Relaxed surfaces of Ta3GeN (Cmcm)

Miller indices refer to the conventional cell with roughly a = 3.4 Å, b = 10.6 Å, c = 8.2 Å. A slab's termination, or an adsorbate's site, needn't be the most stable one. Unless it was free, the lattice is the bulk crystal's, which may come from another functional.

A (134) slab (14 Ge, 14 N and 42 Ta atoms), relaxed in r2SCAN+rVV10:
70
Lattice="7.2153 0 0 1.9789 12.6111 0 0 0 26.8678" pbc="T T F"
Ge 3.15 0.835 7.528
Ge 1.881 10.834 7.477
Ta 0.55 0.643 8.102
Ta 4.408 10.879 8.175
Ta 5.122 2.095 8.739
N 7.188 2.594 8.708
N 4.404 8.939 8.914
Ta 7.178 11.922 8.96
Ta 2.057 2.947 9.073
Ta 2.375 9.125 9.416
Ge 4.247 4.484 9.501
Ta 4.411 7.147 9.957
Ta 6.835 4.176 10.121
Ta 2.614 0.379 10.177
N 2.277 7.183 10.217
N 4.848 0.846 10.395
Ge 7.505 9.935 10.584
Ta 7.04 1.278 10.657
Ta 4.967 9.996 10.682
Ta 7.425 7.262 10.878
Ta 2.25 5.226 11.147
Ge 1.884 2.607 11.583
Ta 4.461 2.579 11.564
Ta 2.427 11.172 11.594
N 7.265 5.28 11.843
N 4.577 11.63 11.918
Ta 6.798 12.084 12.04
Ta 5.051 5.383 12.231
Ta 2.721 8.163 12.171
Ge 5.334 7.993 12.29
Ta 7.022 3.39 13.013
Ta 2.23 0.592 13.247
Ge 6.837 0.778 13.177
Ta 7.392 9.326 13.218
N 4.917 3.455 13.434
N 2.299 9.761 13.434
Ta 7.603 6.319 13.621
Ge 2.997 6.133 13.691
Ta 4.42 10.196 13.65
Ta 2.811 3.521 13.855
Ta 4.782 1.528 14.637
Ge 6.478 11.529 14.578
Ta 1.876 11.359 14.697
Ta 5.014 7.438 14.828
N 2.568 1.631 15.025
N 7.235 7.892 14.95
Ge 0.734 4.304 15.285
Ta 5.372 4.332 15.304
Ta 2.17 8.35 15.274
Ta 0.369 1.685 15.721
Ta 4.387 12.26 15.99
Ta 2.793 5.633 16.211
Ta 6.846 9.526 16.186
Ge 4.307 9.587 16.283
N 4.986 6.065 16.472
Ta 2.999 2.735 16.747
Ta 7.22 6.532 16.691
N 2.32 12.339 16.651
Ta 7.401 12.375 16.911
Ge 5.586 2.427 17.367
Ta 2.223 10.397 17.451
Ta 7.776 3.964 17.795
Ta 4.634 7.6 17.908
N 7.409 10.583 17.954
Ta 4.711 4.816 18.129
N 2.645 4.317 18.159
Ta 7.404 8.643 18.693
Ta 2.069 6.268 18.766
Ge 6.684 6.076 19.339
Ge 2.716 8.689 19.391

A (023) slab (20 Ge, 20 N and 60 Ta atoms), relaxed in r2SCAN+rVV10:
100
Lattice="6.6503 0 0 1.6626 17.6444 0 0 0 26.9638" pbc="T T F"
N 1.663 15.856 7.707
Ge 3.407 12.616 8.02
Ge 6.57 12.613 8.023
Ta 1.665 3.948 8.365
Ta 4.985 3.965 8.374
Ge 3.313 5.886 8.616
Ge 6.662 5.883 8.627
N 3.323 9.308 8.641
N 6.651 9.304 8.642
Ta 3.249 16.694 8.557
Ta 6.726 16.694 8.556
Ta 1.661 7.944 8.679
Ta 4.987 7.905 8.679
Ta 3.326 1.573 8.878
Ta 6.649 1.602 8.957
Ta 4.986 10.75 9.033
Ta 1.667 10.821 9.006
Ta 1.662 14.247 9.05
Ta 4.988 14.413 9.182
N 1.697 2.603 9.888
N 4.953 2.606 9.886
Ge 4.988 17.064 10.49
Ge 1.662 17.118 10.559
Ta 3.324 3.834 10.718
Ta 6.651 3.808 10.713
Ta 3.32 8.872 10.773
Ta 6.656 8.874 10.775
Ta 3.328 12.436 10.857
Ta 6.648 12.432 10.862
Ta 1.664 6.358 11.023
Ta 4.986 6.355 11.015
N 1.662 13.89 11.102
N 4.988 13.881 11.17
Ta 1.686 1.245 11.426
Ta 4.965 1.246 11.426
Ta 3.305 15.301 11.484
Ta 6.671 15.3 11.484
Ge 1.664 10.635 11.718
Ge 4.986 10.62 11.719
N 3.328 7.319 12.155
N 6.647 7.316 12.159
Ge 4.982 4.169 12.75
Ge 1.667 4.171 12.75
Ta 1.663 13.362 13.176
Ta 4.988 13.402 13.208
Ta 1.663 8.401 13.258
Ta 4.987 8.395 13.259
Ta 1.663 17.01 13.263
Ta 4.988 17.004 13.261
N 1.663 0.843 13.482
N 4.988 0.843 13.482
Ta 3.324 2.321 13.701
Ta 6.65 2.327 13.703
Ta 3.325 10.93 13.706
Ta 6.65 10.936 13.705
Ta 6.65 5.93 13.756
Ta 3.324 5.969 13.788
Ge 3.321 15.16 14.214
Ge 6.656 15.162 14.214
N 1.66 12.013 14.809
N 4.991 12.015 14.805
Ge 3.323 8.696 15.246
Ge 6.652 8.711 15.245
Ta 1.64 0.442 15.538
Ta 5.011 0.44 15.538
Ta 1.683 4.03 15.48
Ta 4.967 4.031 15.48
N 6.65 5.45 15.794
N 3.325 5.441 15.862
Ta 3.323 12.973 15.941
Ta 6.652 12.976 15.949
Ta 1.659 6.895 16.106
Ta 4.99 6.899 16.102
Ta 1.668 10.459 16.19
Ta 4.982 10.457 16.188
Ta 1.664 15.497 16.246
Ta 4.987 15.523 16.25
Ge 3.325 2.213 16.405
Ge 6.65 2.267 16.474
N 3.291 16.728 17.076
N 6.685 16.725 17.078
Ta 6.649 4.918 17.781
Ta 3.326 5.084 17.914
Ta 6.652 8.581 17.931
Ta 3.326 0.085 18.007
Ta 3.321 8.511 17.958
Ta 6.649 0.114 18.086
N 1.664 10.023 18.323
N 4.987 10.027 18.322
Ta 3.327 11.387 18.285
Ta 6.651 11.426 18.285
Ge 1.674 13.445 18.348
Ge 4.976 13.448 18.337
Ta 1.739 2.637 18.407
Ta 4.912 2.637 18.407
Ta 3.323 15.384 18.599
Ta 6.653 15.366 18.59
Ge 1.581 6.715 18.944
Ge 5.068 6.718 18.941
N 3.325 3.475 19.256

A (023) slab (10 Ge, 10 N and 30 Ta atoms), relaxed in r2SCAN+rVV10 with the first 16 atoms held:
50
Lattice="3.3251 0 0 1.6626 17.6444 0 0 0 26.34" pbc="T T F"
N 1.663 11.977 11.652
Ge 3.325 8.76 12.276
Ta 1.663 0.372 12.502
Ta 1.663 4.027 12.566
Ta 3.325 13.038 12.664
N 3.325 5.465 12.858
Ta 1.663 15.537 13.052
Ta 1.663 6.903 13.15
Ta 1.663 10.559 13.214
Ge 3.325 2.17 13.441
N 3.325 16.598 14.064
Ge 1.663 13.382 14.688
Ta 3.325 4.994 14.915
Ta 3.325 8.649 14.979
Ta 3.325 0.016 15.077
N 1.663 10.087 15.271
Ge 1.663 17.262 7.368
Ta 3.325 8.58 7.796
Ta 3.325 3.726 7.941
N 1.663 13.906 8.048
Ge 1.663 10.488 8.138
Ta 3.325 12.53 8.113
Ta 1.663 6.214 8.274
Ta 1.663 1.404 8.43
Ta 3.325 15.398 8.372
N 3.325 7.251 9.296
Ge 1.663 4.088 9.847
Ta 1.663 8.432 10.213
Ta 1.663 13.479 10.195
Ta 1.663 17.08 10.173
N 1.663 0.9 10.435
Ta 3.325 10.957 10.502
Ta 3.325 2.302 10.783
Ta 3.325 5.871 10.806
Ge 3.325 15.271 11.056
Ta 1.663 2.491 15.47
Ta 3.325 11.559 15.512
Ta 3.325 15.161 15.559
Ge 1.663 6.777 15.828
N 3.325 3.628 16.44
Ta 1.663 9.743 17.318
Ta 1.663 13.234 17.348
Ge 1.663 0.432 17.384
Ta 1.663 4.628 17.404
Ta 1.663 16.075 17.626
N 3.325 14.727 17.707
Ta 3.325 2.284 17.912
Ta 3.325 7.31 17.865
Ge 3.325 11.454 18.385
N 1.663 8.116 18.597

A (025) slab (14 Ge, 14 N and 42 Ta atoms), relaxed in r2SCAN+rVV10 with the first 23 atoms held:
70
Lattice="3.3251 0 0 1.6626 27.3178 0 0 0 25.4393" pbc="T T F"
N 3.325 18.682 10.943
Ta 1.663 12.587 11.173
Ge 3.325 26.712 11.319
Ta 1.663 6.043 11.689
N 3.325 7.51 11.722
Ta 3.325 22.433 11.692
Ta 1.663 8.977 11.756
Ta 1.663 19.905 11.752
Ge 1.663 15.626 12.125
Ta 1.663 2.434 12.271
N 1.663 23.657 12.501
Ta 3.325 17.562 12.732
Ge 3.325 4.37 12.878
Ta 3.325 11.019 13.247
Ta 3.325 0.091 13.251
N 1.663 12.486 13.281
Ta 3.325 13.953 13.314
Ta 3.325 24.881 13.311
Ge 3.325 20.602 13.684
Ta 3.325 7.409 13.83
N 1.663 1.315 14.06
Ta 1.663 22.538 14.29
Ge 1.663 9.345 14.436
Ge 3.325 0.765 7.344
Ta 1.663 14.985 7.853
Ge 3.325 17 8.025
N 3.325 8.877 8.097
Ta 1.663 2.554 8.232
N 1.663 24.904 8.584
Ta 3.325 26.445 8.645
Ta 1.663 9.81 8.667
Ta 3.325 12.563 8.667
Ge 1.663 5.612 8.785
Ta 3.325 23.563 8.931
Ta 3.325 19.685 9.226
N 1.663 13.69 9.425
Ge 1.663 21.606 9.494
Ta 3.325 7.48 9.626
Ta 1.663 17.409 10.071
Ta 3.325 1.058 10.159
N 1.663 2.566 10.218
Ta 3.325 4.095 10.184
Ta 3.325 14.963 10.184
Ge 3.325 10.68 10.58
Ta 1.663 24.818 10.773
Ta 1.663 16.005 14.762
Ta 1.663 5.028 14.857
N 3.325 17.44 14.873
Ta 1.663 18.944 14.857
Ta 3.325 2.531 14.98
Ge 1.663 25.503 15.203
Ta 1.663 12.354 15.392
N 3.325 6.345 15.578
Ta 1.663 0.135 15.799
Ge 3.325 14.35 15.922
Ta 1.663 7.521 16.373
Ta 3.325 10.124 16.368
Ta 3.325 20.91 16.363
Ta 3.325 23.841 16.394
N 1.663 22.398 16.457
Ta 3.325 17.28 16.926
Ge 1.663 3.347 17.18
Ta 3.325 5.274 17.273
N 1.663 11.273 17.336
Ta 3.325 1.377 17.678
Ta 1.663 15.02 17.745
Ge 1.663 19.216 17.656
Ta 1.663 25.939 17.746
Ta 3.325 12.58 17.816
N 3.325 27.29 18.046

A (001) slab (4 Ge, 4 N and 12 Ta atoms), relaxed in r2SCAN+rVV10 with the first 7 atoms held:
20
Lattice="3.3251 0 0 1.6626 5.2138 0 0 0 29.5955" pbc="T T F"
Ta 3.325 3.804 13.167
N 0 0 13.574
Ta 1.663 1.41 13.98
Ge 3.325 2.651 15.615
Ta 1.663 4.68 15.615
Ta 1.663 1.41 17.25
N 0 0 17.656
Ge 3.325 2.56 7.253
Ta 1.663 4.541 7.636
Ta 1.663 1.462 9.018
N 3.325 0.039 9.533
Ta 3.325 3.792 9.858
Ta 3.325 0.569 11.543
Ge 1.663 2.585 11.511
Ta 3.325 3.807 18.079
Ta 3.325 0.459 19.736
Ge 1.663 2.529 19.678
Ta 3.325 3.746 21.333
N 1.663 5.147 21.904
Ta 1.663 1.295 21.981

A (113) slab (20 Ge, 20 N and 60 Ta atoms), relaxed in r2SCAN+rVV10:
100
Lattice="5.4725 0 0 0.5887 25.0595 0 0 0 25.2223" pbc="T T F"
Ge 4.197 8.246 7.746
Ge 1.718 20.757 7.768
N 6.007 24.845 7.802
Ta 1.386 8.933 8.047
Ta 4.389 21.416 8.096
Ge 3.034 2.137 8.197
Ge 0.675 14.553 8.206
Ta 2.514 6.296 8.349
Ta 5.575 18.76 8.357
N 0.898 5.121 8.615
N 3.93 17.644 8.637
Ta 1.488 23.251 8.562
Ta 3.967 10.689 8.651
Ta 1.217 11.955 8.721
Ta 4.273 24.509 8.705
Ta 0.678 1.205 9.041
Ta 4.728 3.988 9.076
Ta 3.664 13.707 9.111
Ta 2.253 16.544 9.077
N 2.075 10.133 9.543
N 5.065 22.671 9.577
Ta 0.233 6.851 9.729
Ta 3.246 19.378 9.72
Ta 1.875 3.823 10.016
Ta 4.901 16.306 10.015
N 5.496 2.639 10.509
Ta 2.874 8.288 10.451
N 3.035 15.177 10.48
Ta 5.894 20.821 10.461
Ge 3.579 5.743 10.613
Ta 5.622 9.595 10.621
Ge 4.967 12.109 10.62
Ge 1.12 18.267 10.648
Ge 2.49 24.634 10.592
Ta 3.189 22.103 10.675
Ta 3.666 1.498 10.852
Ta 1.218 14.052 10.881
Ta 2.537 11.329 11.212
Ta 5.577 23.834 11.241
N 1.025 7.688 11.508
N 4.032 20.192 11.522
Ta 5.063 4.099 12.016
Ta 2.619 16.616 12.022
Ta 0.834 1.408 12.133
Ta 3.858 13.945 12.107
Ge 2.544 3.396 12.542
N 4.462 0.258 12.611
Ta 1.856 5.936 12.565
Ta 4.663 7.107 12.642
N 2.02 12.787 12.611
Ge 5.563 15.926 12.564
Ta 4.85 18.468 12.581
Ge 3.95 9.649 12.659
Ta 2.184 19.638 12.657
Ge 1.496 22.179 12.681
Ta 5.655 11.629 13.115
Ta 3.207 24.166 13.09
Ta 1.422 8.958 13.2
Ta 4.45 21.475 13.206
N 5.481 5.382 13.7
N 3.016 17.887 13.714
Ta 3.936 1.741 13.981
Ta 1.504 14.245 14.011
Ta 2.823 11.523 14.342
Ta 5.847 24.076 14.37
Ta 0.852 3.471 14.547
Ge 1.55 0.941 14.63
Ge 2.921 7.307 14.575
Ge 4.547 13.465 14.603
Ta 3.891 15.979 14.602
Ge 5.934 19.832 14.609
N 1.006 10.398 14.742
N 4.018 22.936 14.713
Ta 3.62 4.754 14.761
Ta 1.167 17.287 14.771
Ta 4.612 9.269 15.207
Ta 2.166 21.752 15.206
Ta 0.795 6.197 15.502
Ta 3.808 18.724 15.493
N 4.448 2.904 15.645
N 1.966 15.441 15.679
Ta 1.788 9.03 16.145
Ta 0.376 11.868 16.111
Ta 4.785 21.587 16.146
Ta 3.363 24.369 16.182
Ta 5.241 1.066 16.517
Ta 2.824 13.619 16.502
N 5.583 7.931 16.585
Ta 5.546 14.885 16.571
N 3.143 20.454 16.607
Ta 2.553 2.323 16.66
Ta 3.939 6.815 16.865
Ta 1.526 19.279 16.873
Ge 3.366 11.021 17.016
Ge 1.006 23.438 17.025
Ta 5.124 4.158 17.126
Ta 2.654 16.641 17.176
N 3.506 0.73 17.42
Ge 2.323 4.817 17.454
Ge 5.316 17.328 17.476

A (012) slab (12 Ge, 12 N and 36 Ta atoms), relaxed in r2SCAN+rVV10 with the first 26 atoms held:
60
Lattice="3.3251 0 0 0 22.3966 0 0 0 26.4404" pbc="T T F"
Ta 0 19.667 11.193
Ta 0 13.104 11.252
N 1.663 3.367 11.387
N 1.663 14.565 11.387
Ta 0 16.026 11.523
Ta 0 9.463 11.582
Ta 0 4.531 12.28
Ge 1.663 11.352 12.321
Ge 0 0.236 12.354
Ta 1.663 7.057 12.395
Ta 1.663 2.126 13.093
Ta 1.663 17.959 13.152
N 0 8.222 13.288
N 0 19.42 13.288
Ta 1.663 20.881 13.423
Ta 1.663 14.318 13.482
Ta 1.663 9.386 14.18
Ge 0 16.207 14.222
Ge 1.663 5.091 14.255
Ta 0 11.912 14.296
Ta 0 6.98 14.994
Ta 0 0.417 15.053
N 1.663 1.878 15.189
N 1.663 13.076 15.189
Ta 0 3.339 15.324
Ta 0 19.172 15.383
N 1.663 4.974 7.502
Ta 0 3.551 7.776
Ta 0 6.297 7.896
Ta 0 21.985 7.898
Ge 1.663 1.525 8.115
Ge 0 13.005 8.45
Ta 0 17.168 8.605
Ta 1.663 19.684 8.641
Ta 1.663 14.89 9.327
Ta 1.663 8.313 9.388
N 0 9.747 9.425
N 0 20.841 9.524
Ta 1.663 11.228 9.63
Ta 1.663 4.661 9.735
Ta 1.663 22.101 10.336
Ta 0 2.211 10.372
Ge 0 6.569 10.46
Ge 1.663 17.756 10.461
Ge 1.663 21.031 16.104
Ta 0 14.279 16.158
Ta 1.663 16.722 16.207
Ge 0 10.069 16.408
Ta 1.663 11.956 16.833
Ta 1.663 5.233 16.941
Ta 1.663 8.104 16.915
N 0 17.943 17.049
N 0 6.753 17.164
Ta 1.663 1.722 17.276
Ta 1.663 19.015 17.88
Ta 0 21.745 18.075
Ge 0 3.548 18.159
Ge 1.663 14.55 18.223
Ta 0 16.544 18.527
N 1.663 0.236 18.712

A (021) slab (12 Ge, 12 N and 36 Ta atoms), relaxed in r2SCAN+rVV10:
60
Lattice="6.6503 0 0 1.6626 9.6878 0 0 0 28.083" pbc="T T F"
N 1.655 6.102 7.692
Ta 1.676 4.192 8.164
Ge 3.349 9.209 8.195
Ge 6.623 9.216 8.205
Ta 4.979 4.353 8.373
Ta 3.317 1.606 8.832
Ta 6.654 1.618 8.819
Ta 3.249 6.635 8.809
Ta 6.728 6.641 8.806
N 1.659 2.724 9.671
N 4.989 2.686 9.654
Ta 1.658 8.667 10.406
Ta 4.988 8.726 10.406
Ta 3.322 3.86 10.6
Ta 6.658 3.867 10.594
Ge 4.986 5.958 10.691
Ge 1.663 5.94 10.782
Ta 1.656 1.351 11.255
Ta 4.99 1.374 11.279
N 3.328 9.027 11.8
N 6.648 9.035 11.804
Ta 3.333 7.028 12.468
Ta 6.642 7.033 12.467
Ge 3.315 2.485 12.943
Ge 6.658 2.491 12.943
Ta 1.659 4.53 13.074
Ta 4.987 4.515 13.069
Ta 1.668 9.469 13.235
Ta 4.983 9.461 13.253
N 3.343 5.608 14.043
N 6.632 5.616 14.04
Ta 1.657 1.755 14.848
Ta 4.993 1.762 14.83
Ta 1.666 6.694 15.009
Ta 4.989 6.709 15.014
Ge 3.317 8.733 15.14
Ge 6.66 8.739 15.14
Ta 3.333 4.191 15.616
Ta 6.643 4.196 15.615
N 3.328 2.189 16.279
N 6.647 2.197 16.284
Ta 3.323 0.162 16.804
Ta 6.656 0.185 16.828
Ge 1.662 5.284 17.301
Ge 4.989 5.266 17.392
Ta 3.318 7.357 17.489
Ta 6.654 7.364 17.483
Ta 4.987 2.498 17.677
Ta 1.667 2.557 17.677
N 1.666 8.5 18.413
N 4.986 8.538 18.429
Ta 3.247 4.582 19.277
Ta 6.727 4.589 19.274
Ta 3.322 9.606 19.264
Ta 6.659 9.618 19.251
Ta 4.996 6.871 19.71
Ge 3.352 2.008 19.878
Ge 6.626 2.015 19.888
Ta 1.649 7.032 19.919
N 1.67 5.122 20.391

A (112) slab (20 Ge, 20 N and 60 Ta atoms), relaxed in r2SCAN+rVV10:
100
Lattice="10.5307 0 0 -2.0998 10.7416 0 0 0 27.4142" pbc="T T F"
N 3.139 0.846 7.766
Ge -0.505 3.34 7.826
N 7.247 6.058 7.82
Ge -1.457 8.98 7.777
Ta 1.827 2.206 8.292
Ta 0.698 7.638 8.369
Ge 3.633 4.038 8.636
Ta 4.738 1.588 8.69
Ta 6.781 7.769 8.742
Ge 2.699 9.231 8.743
Ta 7.759 2.347 8.832
Ta 8.966 5.671 8.789
Ta 3.595 6.774 8.783
Ta 9.982 0.366 8.9
Ta 6.059 4.864 8.88
Ta 5.004 10.27 8.986
Ta 1.311 4.966 9.316
Ta 0.381 10.339 9.26
N 6.339 1.211 10.036
N 1.079 1.268 9.988
N -0.023 6.605 10.01
N 5.305 6.61 9.955
Ta -1.415 8.22 10.523
Ta -0.332 2.869 10.592
Ge 7.937 4.182 10.616
Ge 6.873 9.53 10.647
Ta 2.746 2.197 10.989
Ta 1.666 7.479 11.037
Ta 4.518 8.37 11.073
Ta 4.924 0.081 11.225
Ta 5.634 2.984 11.172
Ta 3.905 5.425 11.238
Ta 7.927 1.048 11.404
Ta 6.847 6.426 11.365
Ta 0.37 0.256 11.755
Ge 1.606 4.331 11.825
Ta -0.692 5.633 11.796
Ge 0.556 9.679 11.81
N 9.558 1.868 12.434
N 8.487 7.242 12.409
N 4.237 1.837 12.456
N 3.155 7.205 12.481
Ta 8.141 3.472 13.142
Ge 5.819 4.746 13.081
Ta 7.093 8.849 13.146
Ge 4.744 10.072 13.081
Ta 0.572 2.69 13.581
Ta 3.507 3.625 13.637
Ta -0.509 8.074 13.58
Ta 2.886 0.711 13.746
Ta 2.427 8.991 13.668
Ta 5.822 1.629 13.834
Ta 1.806 6.078 13.777
Ta 4.741 7.012 13.833
Ta 8.75 0.853 14.268
Ge -0.506 4.956 14.333
Ta 7.702 6.231 14.273
Ge -1.531 10.372 14.333
N 2.158 2.498 14.934
N 7.356 2.461 15.005
N 6.285 7.834 14.98
N 1.076 7.866 14.958
Ge 4.756 0.024 15.604
Ta 6.004 4.07 15.618
Ge 3.706 5.372 15.589
Ta 4.942 9.447 15.66
Ta 8.996 3.277 16.049
Ta 7.916 8.655 16.01
Ta 1.408 4.278 16.176
Ta -0.321 6.719 16.242
Ta 0.389 9.622 16.189
Ta 0.794 1.333 16.341
Ta 3.647 2.224 16.377
Ta 2.566 7.506 16.425
Ge 8.97 0.173 16.767
Ge 7.906 5.521 16.798
Ta 5.645 6.833 16.822
Ta 6.727 1.483 16.891
N 5.336 3.097 17.404
N 4.234 8.434 17.426
N -1.026 8.491 17.378
N 0.007 3.093 17.459
Ta 4.002 4.736 18.098
Ta 2.832 10.105 18.155
Ta -1.791 10.175 18.428
Ta -0.746 4.839 18.534
Ta 5.861 9.337 18.514
Ta 1.718 2.928 18.631
Ta 6.877 4.032 18.625
Ta 8.085 7.355 18.583
Ge 2.613 0.472 18.671
Ta 9.063 1.933 18.672
Ta 0.575 8.114 18.724
Ge 1.679 5.664 18.778
Ta 4.615 2.065 19.046
Ta 3.486 7.496 19.123
Ge 6.769 0.723 19.637
N 8.596 3.644 19.594
Ge 5.817 6.363 19.588
N 2.174 8.856 19.648

A (113) slab (10 Ge, 10 N and 30 Ta atoms), relaxed in r2SCAN+rVV10 with the first 20 atoms held:
50
Lattice="5.4725 0 0 -2.4419 12.5297 0 0 0 24.8118" pbc="T T F"
Ta 3.624 6.84 10.581
Ta -0.502 4.125 10.758
N 3.452 0.515 11.168
Ta -0.508 9.435 11.579
Ta 0.838 6.72 11.756
Ge 0.926 2.456 12.192
N -1.01 5.579 12.201
Ge 2.526 8.701 12.209
Ta 1.848 11.254 12.171
Ta -0.838 12.433 12.23
Ta 2.614 4.437 12.645
Ta 3.96 1.722 12.822
N 0 10.642 13.233
Ta 3.954 7.032 13.643
Ta -0.172 4.317 13.82
Ta 0.838 8.851 14.236
Ge 5.388 0.053 14.256
N 3.452 3.176 14.265
Ge 1.516 6.298 14.274
Ta -1.848 10.03 14.294
Ge 1.204 1.011 7.392
Ta 3.844 1.701 7.627
Ge 3.104 7.331 7.868
Ta 2.489 11.602 7.921
Ta 0.925 3.483 8.214
N 0.891 10.403 8.208
Ta 3.658 4.726 8.292
Ta 0.581 6.521 8.729
Ta -0.768 9.31 8.684
N 4.521 2.909 9.115
Ta 0.274 12.095 9.405
Ta 1.86 9.118 9.654
Ta -0.162 1.094 10.048
N -0.012 7.957 10.131
Ta 2.583 2.368 10.175
Ge 1.93 4.904 10.169
Ge -1.94 11.087 10.189
Ta 1.594 2.008 14.713
Ta 0.723 11.603 14.998
N -1.052 8.226 15.287
Ta 4.213 1.867 15.728
Ta 2.818 4.626 15.725
N 2.565 0.766 16.204
Ta -0.246 6.391 16.159
Ta 2.555 7.632 16.307
Ge 0.444 3.711 16.535
Ta -1.47 12.1 16.496
Ta -0.387 9.482 16.753
N 3.501 6.014 17.039
Ge 2.255 10.156 16.963
